Relaxed point defects in InGaSb2 (P-4m2)

Each is one defect in a periodic cell, named by the atoms that it adds and removes. Nearby atoms may have rearranged, and its site needn't be the most stable one. Unless it was free, the lattice is the bulk crystal's, which may come from another functional.

One Sb vacancy (Ga12In12Sb23, charge -3), relaxed in r2SCAN+rVV10:
47
Lattice="-4.4547 -8.9094 -6.3464 4.4547 -8.9094 6.3464 -8.9094 4.4547 6.3464" pbc="T T T"
Ga -2.819 -6.739 -3.586
Ga -6.083 -6.591 -3.558
Ga -2.255 -11.126 -3.135
Sb -6.645 -8.778 -1.789
Sb -2.235 -8.846 -1.761
Sb -2.239 -4.58 -1.782
Sb -2.184 -13.398 -1.657
Sb -6.666 -4.524 -1.735
In -0.053 -9.056 -0.004
In -4.454 -8.958 -0.039
In -8.846 -8.886 -0.019
In -8.865 -4.386 -0.001
In -4.44 -4.419 -0.025
In -0.048 -4.344 -0.025
In 0.065 -17.118 0.211
In -0.068 -14.114 0.248
Sb 0.004 -11.433 1.644
Sb -0.015 -6.69 1.644
Sb 0 -1.966 1.634
Sb -4.435 -11.161 1.693
Sb -8.922 -6.659 1.699
Sb -4.488 -6.699 1.674
Sb -4.445 -2.206 1.7
Sb -9.026 -2.226 1.779
Ga -2.244 -6.673 3.148
Ga -6.72 -2.219 3.138
Ga -2.187 -11.185 3.202
Ga 2.203 -11.18 3.234
Ga -6.638 -11.146 3.214
Ga -6.707 -6.722 3.221
Ga 2.177 -6.703 3.197
Ga -2.195 -2.148 3.186
Sb -2.203 -8.903 4.636
Sb -2.216 -4.426 4.628
Sb -6.718 -13.355 4.707
Sb 2.302 -8.905 4.713
Sb -6.69 -4.456 4.661
Sb -6.674 0.011 4.662
Sb -6.774 -8.959 4.753
In -4.449 -8.968 6.351
In 0.02 -8.83 6.38
In 0.002 -4.527 6.365
In -4.446 -4.446 6.365
Sb -4.465 -6.699 8.047
Sb -4.449 -2.207 8.064
Sb 0.118 -6.668 8.161
Ga -2.21 -6.663 9.514

One Sb vacancy (Ga12In12Sb23, charge -1), relaxed in r2SCAN+rVV10:
47
Lattice="-4.4547 -8.9094 -6.3464 4.4547 -8.9094 6.3464 -8.9094 4.4547 6.3464" pbc="T T T"
Ga -2.313 -11.11 -3.22
Ga -5.89 -6.647 -3.183
Ga -2.863 -6.674 -3.145
Sb -2.188 -13.37 -1.74
Sb -2.318 -8.92 -1.702
Sb -6.654 -8.85 -1.719
Sb -6.648 -4.471 -1.672
Sb -2.298 -4.432 -1.722
In -0.044 -17.174 0
In -0.012 -14.064 0.033
In -4.382 -13.43 0.008
In -0.046 -9.033 -0.012
In -8.916 -8.891 -0.007
In -8.946 -4.392 0.005
In -0.031 -4.332 -0.03
In -4.492 -8.998 0.064
In -4.47 -4.377 0.079
Sb 0.026 -11.444 1.577
Sb -0.058 -6.678 1.612
Sb -0.076 -1.938 1.581
Sb -4.379 -11.206 1.733
Sb -8.956 -6.653 1.678
Sb -4.489 -6.699 1.697
Sb -9.255 -2.223 1.784
Sb -4.547 -2.184 1.783
Ga 2.157 -6.681 3.121
Ga -6.62 -11.161 3.176
Ga -2.112 -11.174 3.203
Ga -6.734 -6.716 3.183
Ga -2.253 -6.692 3.175
Ga -6.86 -2.24 3.186
Ga -2.218 -2.177 3.198
Sb -6.717 -13.377 4.647
Sb 2.232 -8.915 4.59
Sb -2.179 -4.444 4.637
Sb -6.698 0.014 4.617
Sb -6.704 -8.954 4.673
Sb -2.176 -8.921 4.667
Sb -6.711 -4.477 4.654
In -4.449 -8.975 6.348
In -4.424 -4.432 6.328
In 0.061 -8.867 6.394
Sb -4.333 -6.693 7.993
Sb -4.435 -2.214 8.04
Sb 0.397 -6.674 8.125
Ga -6.634 -6.701 9.444
Ga -2.031 -6.676 9.472

One Sb vacancy (Ga12In12Sb23, charge -2, atomic moments summing to 0.5 μB), relaxed in r2SCAN+rVV10:
47
Lattice="-4.4547 -8.9094 -6.3464 4.4547 -8.9094 6.3464 -8.9094 4.4547 6.3464" pbc="T T T"
Ga -2.87 -6.699 -3.4
Ga -6.041 -6.607 -3.372
Ga -2.274 -11.125 -3.16
Sb -6.649 -8.808 -1.752
Sb -2.254 -4.519 -1.756
Sb -2.17 -13.393 -1.677
Sb -2.268 -8.871 -1.743
Sb -6.658 -4.486 -1.698
In -4.461 -8.972 0.003
In -0.049 -9.049 -0.007
In -8.878 -8.891 -0.01
In -8.901 -4.385 0.011
In -4.442 -4.399 0.018
In -0.032 -4.343 -0.023
In 0.018 -17.167 0.1
In -0.028 -14.12 0.182
Sb 0.015 -11.444 1.611
Sb -0.03 -6.688 1.634
Sb -0.024 -1.96 1.615
Sb -4.413 -11.173 1.713
Sb -8.94 -6.658 1.689
Sb -4.49 -6.698 1.682
Sb -4.494 -2.196 1.733
Sb -9.135 -2.219 1.784
Ga -2.152 -11.174 3.197
Ga -6.636 -11.146 3.198
Ga -6.722 -6.721 3.202
Ga -2.249 -6.674 3.153
Ga 2.17 -6.696 3.17
Ga -6.784 -2.232 3.157
Ga -2.206 -2.152 3.185
Sb -2.192 -8.905 4.642
Sb -2.199 -4.426 4.624
Sb -6.681 0.008 4.642
Sb -6.707 -13.364 4.676
Sb -6.747 -8.955 4.725
Sb 2.268 -8.918 4.657
Sb -6.7 -4.467 4.656
In -4.445 -8.97 6.347
In -4.432 -4.438 6.344
In 0.034 -8.851 6.379
In 0.033 -4.509 6.354
Sb -4.403 -6.694 8.019
Sb 0.233 -6.664 8.13
Sb -4.446 -2.213 8.054
Ga -6.671 -6.72 9.517
Ga -2.131 -6.673 9.496

One Sb vacancy (Ga12In12Sb23, charge -4, atomic moments summing to 0.5 μB), relaxed in r2SCAN+rVV10:
47
Lattice="-4.4547 -8.9094 -6.3464 4.4547 -8.9094 6.3464 -8.9094 4.4547 6.3464" pbc="T T T"
Ga -2.88 -6.696 -3.661
Ga -6.012 -6.656 -3.623
Ga -2.272 -11.159 -3.124
Sb -6.651 -8.813 -1.793
Sb -2.255 -8.823 -1.813
Sb -2.246 -4.561 -1.819
Sb -6.657 -4.548 -1.786
Sb -2.103 -13.391 -1.615
In -4.447 -8.966 -0.051
In -8.876 -4.399 -0.053
In -4.444 -4.416 -0.055
In -0.077 -8.986 -0.03
In -8.85 -8.904 -0.025
In -0.062 -4.386 -0.037
In 0.035 -17.141 0.416
In -0.017 -14.055 0.43
Sb 0.009 -11.296 1.639
Sb -0.005 -2.076 1.637
Sb -4.438 -11.161 1.7
Sb -8.934 -6.659 1.68
Sb -4.479 -6.694 1.654
Sb 0 -6.682 1.664
Sb -9.04 -2.239 1.743
Sb -4.442 -2.212 1.691
Ga -6.73 -2.218 3.116
Ga -6.647 -11.151 3.239
Ga -2.177 -11.169 3.198
Ga 2.185 -11.123 3.24
Ga -6.706 -6.732 3.195
Ga -2.243 -6.685 3.15
Ga 2.194 -6.695 3.238
Ga -2.189 -2.193 3.194
Sb -6.698 -4.457 4.641
Sb -2.219 -4.454 4.648
Sb -6.678 0.012 4.644
Sb -6.79 -13.36 4.741
Sb -6.813 -8.937 4.747
Sb -2.215 -8.905 4.652
Sb 2.359 -8.894 4.751
In -4.483 -8.957 6.336
In 0.041 -8.834 6.36
In -4.462 -4.457 6.369
In 0.041 -4.523 6.352
Sb -4.466 -6.704 8.054
Sb 0.148 -6.673 8.148
Sb -4.451 -2.215 8.067
Ga -2.183 -6.637 9.509

One Ga vacancy (Ga11In12Sb24, charge -3), relaxed in r2SCAN+rVV10:
47
Lattice="-4.4547 -8.9094 -6.3464 4.4547 -8.9094 6.3464 -8.9094 4.4547 6.3464" pbc="T T T"
Sb -4.203 -6.673 -4.425
Ga -6.599 -6.674 -3.26
Ga -2.237 -11.086 -3.067
Sb -2.24 -8.715 -1.909
Sb -2.23 -4.667 -1.923
Sb -2.205 -13.384 -1.697
Sb -6.656 -8.882 -1.689
Sb -6.667 -4.478 -1.683
In -0.139 -8.96 -0.083
In -4.326 -8.941 -0.064
In -4.322 -4.417 -0.082
In -0.144 -4.399 -0.082
In -4.446 -13.368 0.005
In -8.911 -8.878 -0.011
In -0.021 -17.685 0.108
In -0.014 -13.489 0.094
In -8.86 -4.323 0.081
Sb -4.464 -6.677 1.64
Sb -0.022 -6.679 1.605
Sb -4.465 -11.129 1.709
Sb 0.027 -11.142 1.681
Sb -8.935 -6.654 1.701
Sb -4.46 -2.234 1.695
Sb 0.028 -2.22 1.684
Sb -9.161 -2.214 1.892
Ga -2.231 -6.681 3.131
Ga -6.773 -2.215 3.067
Ga -2.199 -11.166 3.174
Ga -6.694 -11.141 3.221
Ga -6.682 -6.684 3.173
Ga 2.178 -6.685 3.15
Ga -2.209 -2.195 3.159
Ga 2.218 -11.196 3.275
Sb -2.233 -8.907 4.635
Sb -6.714 -4.43 4.633
Sb -2.23 -4.448 4.634
Sb -6.681 -13.365 4.717
Sb -6.674 -8.902 4.696
Sb 2.255 -8.894 4.65
Sb -6.712 -0.014 4.652
In 0.01 -8.903 6.344
In -4.477 -4.466 6.34
In -4.416 -9.024 6.423
Sb -4.487 -6.696 8.04
Sb -4.465 -2.218 8.037
Sb -0.018 -6.681 8.068
Ga -2.261 -6.673 9.549

One Ga vacancy (Ga11In12Sb24, charge -2, atomic moments summing to 0.5 μB), relaxed in r2SCAN+rVV10:
47
Lattice="-4.4547 -8.9094 -6.3464 4.4547 -8.9094 6.3464 -8.9094 4.4547 6.3464" pbc="T T T"
Sb -4.206 -6.674 -4.402
Ga -2.237 -11.112 -3.159
Ga -6.612 -6.668 -3.238
Sb -2.238 -4.613 -1.867
Sb -2.251 -8.785 -1.843
Sb -2.216 -13.373 -1.69
Sb -6.675 -8.893 -1.701
Sb -6.68 -4.46 -1.684
In -0.082 -8.934 -0.082
In -4.366 -4.427 -0.061
In -0.098 -4.427 -0.077
In -8.912 -8.889 -0.014
In -4.39 -8.921 -0.044
In -0.02 -17.68 0.082
In -0.007 -13.49 0.063
In -8.87 -4.314 0.071
Sb -0.018 -6.681 1.642
Sb -4.455 -11.132 1.693
Sb 0.008 -11.146 1.672
Sb -8.914 -6.656 1.684
Sb -4.467 -6.675 1.66
Sb -4.464 -2.23 1.678
Sb -0.011 -2.219 1.669
Sb -9.159 -2.224 1.918
Ga -6.761 -2.22 3.075
Ga -2.209 -11.155 3.176
Ga 2.229 -11.17 3.214
Ga -6.683 -11.136 3.207
Ga -6.686 -6.687 3.18
Ga -2.24 -6.691 3.154
Ga -2.232 -2.209 3.165
Sb -2.235 -8.917 4.648
Sb -2.234 -4.454 4.635
Sb -6.689 -4.437 4.634
Sb -6.693 -0.013 4.645
Sb -6.678 -13.349 4.705
Sb -6.667 -8.911 4.693
Sb 2.245 -8.885 4.654
In 0.003 -8.897 6.346
In -4.468 -4.465 6.343
In -0.004 -4.458 6.348
In -4.424 -9.027 6.423
Sb -4.457 -6.695 8.042
Sb -4.451 -2.218 8.035
Sb -0.003 -6.675 8.057
Ga -6.708 -2.226 9.481
Ga -2.239 -6.669 9.557

One In vacancy (Ga12In11Sb24, charge -3), loosely relaxed in r2SCAN+rVV10:
47
Lattice="-4.4547 -8.9094 -6.3464 4.4547 -8.9094 6.3464 -8.9094 4.4547 6.3464" pbc="T T T"
Ga -2.357 -11.161 -3.275
Ga -6.566 -6.679 -3.275
Ga -2.354 -6.67 -3.27
Sb -2.243 -8.919 -1.754
Sb -2.19 -13.356 -1.718
Sb -6.692 -8.914 -1.738
Sb -6.702 -4.475 -1.723
Sb -2.22 -4.467 -1.714
In -9.04 -4.456 -0.121
In -4.413 -13.395 0.001
In -4.466 -8.927 -0.02
In -0.038 -8.91 -0.009
In -4.463 -4.432 -0.014
In 0.007 -13.449 0.094
In -0.026 -4.371 0.096
Sb -0.005 -15.902 1.443
Sb -0.03 -1.931 1.46
Sb -4.47 -11.152 1.705
Sb 0.032 -11.132 1.718
Sb -8.936 -6.654 1.668
Sb -4.464 -6.685 1.685
Sb 0.031 -6.688 1.717
Sb -8.932 -2.26 1.674
Sb -4.45 -2.205 1.692
Ga -2.126 -2.243 3.091
Ga -2.218 -11.138 3.172
Ga -6.705 -6.695 3.169
Ga -2.217 -6.694 3.174
Ga -6.695 -2.209 3.158
Ga -6.676 -11.242 3.264
Ga 2.228 -11.022 3.301
Ga 2.243 -6.797 3.294
Sb -6.682 -4.449 4.65
Sb -2.206 -4.449 4.636
Sb -6.694 -8.923 4.653
Sb -2.194 -8.913 4.67
Sb -6.724 0.016 4.658
Sb -7.046 -13.356 4.857
Sb 2.607 -8.909 4.906
In 0.141 -8.895 6.279
In -4.462 -0.004 6.34
In -4.452 -8.9 6.365
In -4.438 -4.451 6.368
Sb -4.455 -6.678 8.082
Sb -0.001 -6.699 8.067
Sb -4.45 -2.219 8.069
Ga -2.217 -6.572 9.61

One In vacancy (Ga12In11Sb24, charge -2, atomic moments summing to 0.5 μB), relaxed in r2SCAN+rVV10:
47
Lattice="-4.4547 -8.9094 -6.3464 4.4547 -8.9094 6.3464 -8.9094 4.4547 6.3464" pbc="T T T"
Ga -2.293 -11.124 -3.241
Ga -6.617 -6.699 -3.247
Ga -2.308 -6.7 -3.25
Sb -2.208 -13.366 -1.73
Sb -6.71 -8.905 -1.7
Sb -2.232 -8.911 -1.706
Sb -6.696 -4.476 -1.729
Sb -2.252 -4.456 -1.731
In -9.039 -4.46 -0.138
In 0.011 -13.482 0.032
In -4.416 -13.387 0.002
In -4.473 -8.929 0.001
In -0.006 -8.912 -0.005
In -4.473 -4.439 -0.002
In -0.026 -4.347 0.015
Sb -0.014 -15.932 1.521
Sb -0.019 -1.93 1.552
Sb -4.473 -11.158 1.71
Sb 0.026 -11.166 1.71
Sb -4.468 -6.685 1.692
Sb 0.022 -6.652 1.707
Sb -8.922 -6.646 1.667
Sb -8.923 -2.269 1.664
Sb -4.461 -2.195 1.676
Ga -2.181 -2.203 3.121
Ga -2.223 -11.142 3.167
Ga -6.704 -6.696 3.176
Ga -2.222 -6.686 3.17
Ga -6.698 -2.217 3.158
Ga -6.68 -11.254 3.261
Ga 2.233 -11.019 3.273
Ga 2.236 -6.795 3.262
Sb -6.669 -8.939 4.648
Sb -2.196 -4.439 4.626
Sb -6.704 0.025 4.637
Sb -2.19 -8.911 4.656
Sb -6.667 -4.45 4.65
Sb -7.048 -13.372 4.857
Sb 2.596 -8.901 4.89
In 0.136 -8.892 6.261
In -4.437 -8.902 6.369
In -4.426 -4.445 6.361
In -4.482 -0.005 6.362
Sb -0.011 -6.701 8.048
Sb -4.452 -6.673 8.068
Sb -4.449 -2.224 8.072
Ga -2.218 -6.565 9.591

One interstitial Sb atom (Ga12In12Sb25, charge +1), relaxed in r2SCAN+rVV10:
49
Lattice="-4.4547 -8.9094 -6.3464 4.4547 -8.9094 6.3464 -8.9094 4.4547 6.3464" pbc="T T T"
Ga -6.887 -6.694 -3.013
Sb -2.34 -13.301 -1.767
Sb -2.231 -8.899 -1.654
Sb -2.243 -4.452 -1.669
Sb -6.684 -4.444 -1.653
Sb -6.692 -8.929 -1.627
In -4.457 -8.898 0.049
In -0.004 -8.897 0.044
In -4.452 -4.449 0.039
In -8.9 -8.89 0.09
In -8.845 -4.441 0.112
In -0.031 -4.441 0.058
Sb -1.375 -15.555 0.938
Sb -4.495 -11.143 1.714
Sb -0.095 -11.146 1.728
Sb -4.418 -6.666 1.719
Sb -0.016 -6.674 1.733
Sb -4.349 -2.226 1.729
Sb 0.01 -2.192 1.745
Sb -8.852 -6.672 1.77
Sb -8.654 -2.231 1.837
Ga 2.133 -11.212 3.148
Ga -6.695 -11.145 3.231
Ga -2.304 -11.146 3.212
Ga -2.222 -6.686 3.224
Ga 2.218 -6.671 3.171
Ga -11.113 -6.599 3.159
Ga -6.606 -6.616 3.213
Ga -2.185 -2.23 3.243
Ga -10.922 -2.229 3.283
Ga -6.47 -2.228 3.296
Sb 2.113 -8.959 4.559
Sb -6.607 -13.408 4.68
Sb -6.573 -8.864 4.652
Sb -2.222 -8.92 4.674
Sb -2.231 -4.464 4.691
Sb -6.646 -4.447 4.732
Sb -6.681 -0.02 4.755
In -8.946 -8.658 6.136
In -4.382 -8.946 6.444
In -0.021 -8.894 6.405
In -4.429 -4.46 6.423
In -0.04 -4.493 6.42
Sb -7.484 -11.126 7.184
Sb -4.547 -6.695 8.085
Sb -4.448 -2.228 8.097
Sb -0.22 -6.702 8.154
Ga -2.402 -6.758 9.613
In -4.53 -4.659 12.524

One interstitial Sb atom (Ga12In12Sb25, charge +3), relaxed in r2SCAN+rVV10:
49
Lattice="-4.4547 -8.9094 -6.3464 4.4547 -8.9094 6.3464 -8.9094 4.4547 6.3464" pbc="T T T"
Ga -6.692 -6.755 -3.197
Ga -2.215 -11.315 -2.985
Ga -2.174 -6.499 -3.001
Sb -6.471 -4.457 -1.873
Sb -6.7 -8.906 -1.676
Sb -2.26 -13.528 -1.588
Sb -2.196 -8.891 -1.624
Sb -2.188 -4.287 -1.607
In -8.634 -4.505 -0.198
In -4.5 -8.907 0.018
In -4.431 -4.456 0.047
Sb -0.034 -11.132 1.65
Sb -11.134 -4.46 1.582
Sb 0.037 -15.597 1.705
Sb -4.483 -11.131 1.705
Sb -8.908 -6.707 1.708
Sb -4.452 -6.686 1.692
Sb -0.054 -6.653 1.672
Sb -8.864 -2.264 1.668
Sb -4.457 -2.21 1.678
Sb -0.016 -2.192 1.732
Ga -2.242 -11.083 3.124
Ga -6.696 -11.119 3.194
Ga -6.647 -6.659 3.193
Ga -2.247 -6.683 3.187
Ga -6.632 -2.287 3.203
Ga -2.283 -2.206 3.218
Sb 2.009 -8.905 4.521
Sb -6.691 -8.895 4.624
Sb -2.267 -8.908 4.638
Sb -2.215 -4.452 4.622
Sb -6.666 -0.048 4.63
Sb -6.678 -13.396 4.654
Sb -6.615 -4.471 4.664
In 4.201 -8.906 6.149
In -8.867 -8.902 6.329
In -4.489 -8.896 6.325
In -4.478 -0.05 6.345
In -0.095 -8.884 6.378
In -4.398 -4.467 6.363
In -8.811 -4.431 6.352
In -0.064 -4.432 6.382
In -8.827 0.026 6.355
Sb -4.44 -6.696 8.047
Sb -0.007 -6.657 8.047
Sb -4.456 -2.25 8.059
Ga -6.705 -6.673 9.446
Ga -6.722 -2.226 9.447
Ga -2.225 -6.749 9.53

One interstitial Sb atom (Ga12In12Sb25, charge -1), loosely relaxed in r2SCAN+rVV10:
49
Lattice="-4.4547 -8.9094 -6.3464 4.4547 -8.9094 6.3464 -8.9094 4.4547 6.3464" pbc="T T T"
Ga -6.939 -6.706 -2.926
Sb -2.219 -13.323 -1.757
Sb -6.698 -8.957 -1.578
Sb -2.194 -8.928 -1.642
Sb -6.737 -4.431 -1.601
Sb -2.208 -4.37 -1.628
In -4.447 -4.395 0.023
In -4.388 -13.43 0.061
In -8.939 -8.907 0.085
In -4.424 -8.911 0.054
In -8.994 -4.389 0.063
In -0.002 -4.393 0.086
Sb -1.474 -15.584 1.084
Sb -4.493 -11.162 1.71
Sb -0.136 -11.167 1.695
Sb 0.001 -6.679 1.707
Sb -8.859 -6.642 1.698
Sb -4.361 -6.636 1.664
Sb -4.313 -2.185 1.729
Sb 0.054 -2.151 1.749
Sb -8.657 -2.234 1.842
Ga 2.088 -11.181 3.098
Ga -6.581 -6.635 3.092
Ga -6.723 -11.155 3.179
Ga -2.308 -11.148 3.225
Ga -2.197 -6.713 3.221
Ga 2.205 -6.703 3.188
Ga -11.076 -6.646 3.165
Ga -2.14 -2.239 3.243
Ga -6.451 -2.221 3.272
Ga -10.883 -2.184 3.42
Sb 2.185 -8.994 4.545
Sb -6.646 -8.842 4.511
Sb -6.745 -13.418 4.626
Sb -2.23 -8.932 4.705
Sb -6.631 -4.477 4.666
Sb -2.169 -4.481 4.69
Sb -6.696 0.005 4.716
In -8.864 -8.829 6.283
In -4.511 -9.016 6.361
In 0.049 -8.852 6.372
In 4.375 -8.915 6.351
In -8.874 -4.468 6.378
In -4.419 -4.501 6.37
Sb -7.437 -11.028 7.424
Sb -4.605 -6.754 8.006
Sb -4.49 -2.265 8.054
Sb -0.257 -6.705 8.158
Ga -2.47 -6.728 9.547

One interstitial Sb atom (Ga12In12Sb25, charge -3), loosely relaxed in r2SCAN+rVV10:
49
Lattice="-4.4547 -8.9094 -6.3464 4.4547 -8.9094 6.3464 -8.9094 4.4547 6.3464" pbc="T T T"
Ga -2.633 -6.479 -3.378
Ga -6.827 -6.733 -3.194
Sb -3.505 -8.742 -2.424
Sb -2.292 -13.417 -1.757
Sb -6.834 -4.524 -1.656
Sb -2.368 -4.491 -1.677
Sb -6.542 -8.889 -1.638
In -0.05 -17.725 0.031
In -4.467 -13.267 0.019
In -0.144 -4.515 -0.016
In -4.593 -4.4 0.019
In -9.055 -4.564 0.051
In -0.395 -9.001 0.424
In -3.23 -8.754 0.372
Sb -0.329 -15.306 1.41
Sb -8.794 -6.963 1.454
Sb -4.48 -10.998 1.629
Sb -0.068 -2.24 1.593
Sb -4.482 -6.611 1.702
Sb -4.569 -2.168 1.699
Sb 0.01 -6.641 1.775
Sb -9.096 -2.342 1.788
Sb -0.016 -11.244 1.939
Ga -11.091 -7.006 2.858
Ga -6.707 -11.08 3.129
Ga -2.283 -2.107 3.145
Ga -2.357 -11.225 3.238
Ga 2.244 -6.743 3.22
Ga -6.669 -6.596 3.179
Ga -2.275 -6.568 3.193
Ga -6.778 -2.286 3.207
Ga 2.259 -11.177 3.291
Sb -9.728 -5.08 4.075
Sb -6.771 -13.324 4.616
Sb -6.642 -8.856 4.62
Sb -2.309 -8.889 4.589
Sb -2.2 -4.348 4.63
Sb -6.868 0.008 4.583
Sb 2.181 -8.935 4.679
Sb -6.769 -4.425 4.814
In -4.505 -0.217 6.025
In -8.959 -8.572 6.142
In -0.108 -8.873 6.318
In -4.41 -4.443 6.317
In -4.462 -9.028 6.416
Sb -4.539 -6.7 7.999
Sb -0.138 -6.628 8.007
Sb -4.496 -2.221 8.022
Ga -2.352 -6.652 9.501

One interstitial Sb atom (Ga12In12Sb25, charge +2, atomic moments summing to 0.5 μB), relaxed in r2SCAN+rVV10:
49
Lattice="-4.4547 -8.9094 -6.3464 4.4547 -8.9094 6.3464 -8.9094 4.4547 6.3464" pbc="T T T"
Ga -6.678 -6.763 -3.197
Ga -2.23 -11.294 -2.884
Ga -2.177 -6.526 -2.92
Sb -6.494 -4.469 -1.849
Sb -2.223 -13.565 -1.577
Sb -6.699 -8.896 -1.641
Sb -2.19 -8.895 -1.564
Sb -2.178 -4.266 -1.585
In -8.727 -4.505 -0.248
In -4.478 -8.885 0.049
In -4.434 -4.438 0.049
Sb -11.114 -4.474 1.61
Sb 0.065 -15.615 1.736
Sb -0.004 -11.151 1.664
Sb -4.453 -11.132 1.672
Sb -8.944 -6.687 1.733
Sb -4.476 -6.662 1.714
Sb -0.052 -6.637 1.69
Sb -8.898 -2.278 1.679
Sb -4.47 -2.203 1.699
Sb -0.006 -2.152 1.778
Ga -6.701 -11.13 3.083
Ga -2.227 -11.102 3.124
Ga -2.258 -6.677 3.194
Ga -6.677 -6.644 3.203
Ga -6.661 -2.261 3.203
Ga -2.29 -2.193 3.238
Sb -6.676 -13.383 4.503
Sb 2.077 -8.918 4.527
Sb -6.705 -8.929 4.572
Sb -2.258 -8.92 4.634
Sb -2.209 -4.45 4.639
Sb -6.706 -0.002 4.609
Sb -6.653 -4.449 4.671
In -8.837 -8.933 6.35
In -4.513 -8.944 6.291
In -0.054 -8.912 6.342
In -4.42 -4.468 6.344
In -4.52 -0.004 6.328
In -0.032 -4.464 6.382
In -8.824 -4.429 6.401
In -8.83 0.073 6.4
Sb -4.456 -6.725 7.988
Sb 0.013 -6.704 8.027
Sb -4.49 -2.228 8.006
Ga -2.234 -6.737 9.448
Ga -6.674 -6.677 9.451
Ga -6.716 -2.243 9.456
In -4.595 -4.44 12.458

One interstitial Sb atom (Ga12In12Sb25, charge -2, atomic moments summing to 0.5 μB), loosely relaxed in r2SCAN+rVV10:
49
Lattice="-4.4547 -8.9094 -6.3464 4.4547 -8.9094 6.3464 -8.9094 4.4547 6.3464" pbc="T T T"
Ga -2.612 -6.401 -3.38
Ga -6.802 -6.722 -3.166
Sb -3.501 -8.707 -2.537
Sb -2.307 -13.482 -1.75
Sb -2.363 -4.442 -1.671
Sb -6.527 -8.873 -1.587
Sb -6.787 -4.505 -1.642
In -0.034 -17.707 0.016
In -4.465 -13.304 0.039
In -9.041 -4.522 0.019
In -0.134 -4.509 -0.015
In -4.561 -4.414 0.056
In -3.317 -8.788 0.245
In -0.302 -8.949 0.337
Sb -0.319 -15.297 1.419
Sb -8.864 -6.897 1.486
Sb -4.428 -11.025 1.643
Sb -0.14 -2.226 1.585
Sb -4.426 -6.646 1.716
Sb -4.582 -2.185 1.741
Sb -0.01 -6.625 1.785
Sb -9.104 -2.309 1.765
Sb -0.009 -11.2 1.881
Ga -11.208 -7.068 2.882
Ga -6.7 -11.074 3.107
Ga -2.304 -11.212 3.247
Ga 2.241 -6.783 3.198
Ga -6.679 -6.644 3.151
Ga -2.256 -6.587 3.242
Ga -6.819 -2.277 3.21
Ga -2.315 -2.1 3.195
Ga 2.241 -11.152 3.27
Sb -9.752 -5.147 4.025
Sb -6.758 -13.318 4.593
Sb -6.653 -8.873 4.618
Sb -2.281 -8.9 4.628
Sb -6.854 0.003 4.6
Sb 2.18 -8.941 4.688
Sb -2.209 -4.358 4.661
Sb -6.77 -4.448 4.789
In -8.971 -8.585 6.133
In -4.504 -0.175 6.076
In -4.428 -4.466 6.335
In -4.465 -9.005 6.404
In -0.086 -8.89 6.36
Sb -4.536 -6.708 8.017
Sb -0.119 -6.65 8.046
Sb -4.498 -2.227 8.005
Ga -2.344 -6.663 9.511

Sb in place of one In atom (Ga24In23Sb49, charge +2), relaxed in r2SCAN+rVV10:
96
Lattice="0 8.9094 12.6927 8.9094 -13.3641 0 8.9094 13.3641 0" pbc="T T T"
In 8.908 -4.462 0.001
In 8.908 0.005 0.016
In 8.91 4.47 0.006
In 4.506 0 0.06
In 13.308 0.003 0.066
Sb 8.91 -11.091 1.725
Sb 8.911 -6.698 1.693
Sb 4.482 -2.248 1.697
Sb 8.91 -2.235 1.69
Sb 13.336 -2.248 1.698
Sb 4.483 2.25 1.694
Sb 8.908 2.241 1.697
Sb 13.335 2.252 1.699
Sb 4.457 6.683 1.693
Sb 8.908 6.705 1.699
Sb 13.364 6.684 1.694
Sb 8.91 11.093 1.716
Ga 6.681 -6.685 3.163
Ga 11.138 -6.686 3.162
Ga 6.703 -2.228 3.189
Ga 11.114 -2.228 3.191
Ga 2.29 2.193 3.194
Ga 6.696 2.24 3.195
Ga 11.116 2.242 3.196
Ga 15.529 2.197 3.195
Ga 6.678 6.688 3.171
Ga 11.139 6.69 3.168
Ga 6.622 11.171 3.191
Ga 11.196 11.171 3.19
Sb 6.682 -4.463 4.642
Sb 11.134 -4.465 4.642
Sb 6.686 0.002 4.649
Sb 11.129 0.003 4.65
Sb 2.213 4.447 4.626
Sb 15.603 4.449 4.628
Sb 6.695 8.922 4.632
Sb 11.121 8.922 4.631
Sb 2.237 -0.004 4.682
Sb 15.582 -0.004 4.681
Sb 6.677 4.472 4.656
Sb 11.134 4.474 4.655
In 8.907 -4.456 6.333
In 8.907 0.023 6.348
In 4.439 4.454 6.343
In 13.373 4.456 6.339
In 4.452 8.919 6.331
In 8.908 8.917 6.349
In 13.362 8.923 6.329
In 8.908 17.795 6.338
In 4.485 -0.003 6.37
In 13.332 -0.004 6.367
In 8.906 4.466 6.351
In 8.908 13.359 6.366
Sb 8.908 -6.686 8.016
Sb 8.911 -2.229 8.02
Sb 4.457 2.233 8.037
Sb 8.912 2.239 8.039
Sb 13.366 2.233 8.033
Sb 4.452 6.696 8.034
Sb 8.909 6.689 8.036
Sb 13.363 6.698 8.032
Sb 8.913 11.131 8.046
Sb 8.911 15.589 8.041
Sb 4.456 11.119 8.054
Sb 13.37 11.121 8.057
Ga 6.71 -2.173 9.509
Ga 11.113 -2.173 9.505
Ga 6.684 2.249 9.508
Ga 11.139 2.25 9.505
Ga 2.203 6.631 9.499
Ga 15.608 6.63 9.497
Ga 6.683 6.681 9.516
Ga 11.134 6.68 9.517
Ga 6.687 11.145 9.528
Ga 11.137 11.147 9.53
Ga 6.68 15.58 9.506
Ga 11.14 15.58 9.507
Sb 6.665 0.026 10.992
Sb 11.159 0.026 10.989
Sb 2.249 4.437 10.99
Sb 15.564 4.436 10.989
Sb 6.689 4.461 10.99
Sb 11.128 4.46 10.99
Sb 2.293 8.908 10.973
Sb 6.682 8.909 10.982
Sb 11.135 8.91 10.983
Sb 15.52 8.907 10.978
Sb 6.692 13.368 10.992
Sb 11.13 13.37 10.995
In 8.913 0.03 12.638
In 8.906 17.79 12.632
Sb 8.908 -4.45 12.686
In 4.472 4.446 12.689
In 13.342 4.445 12.69
In 4.472 13.378 12.689
In 13.351 13.379 12.69
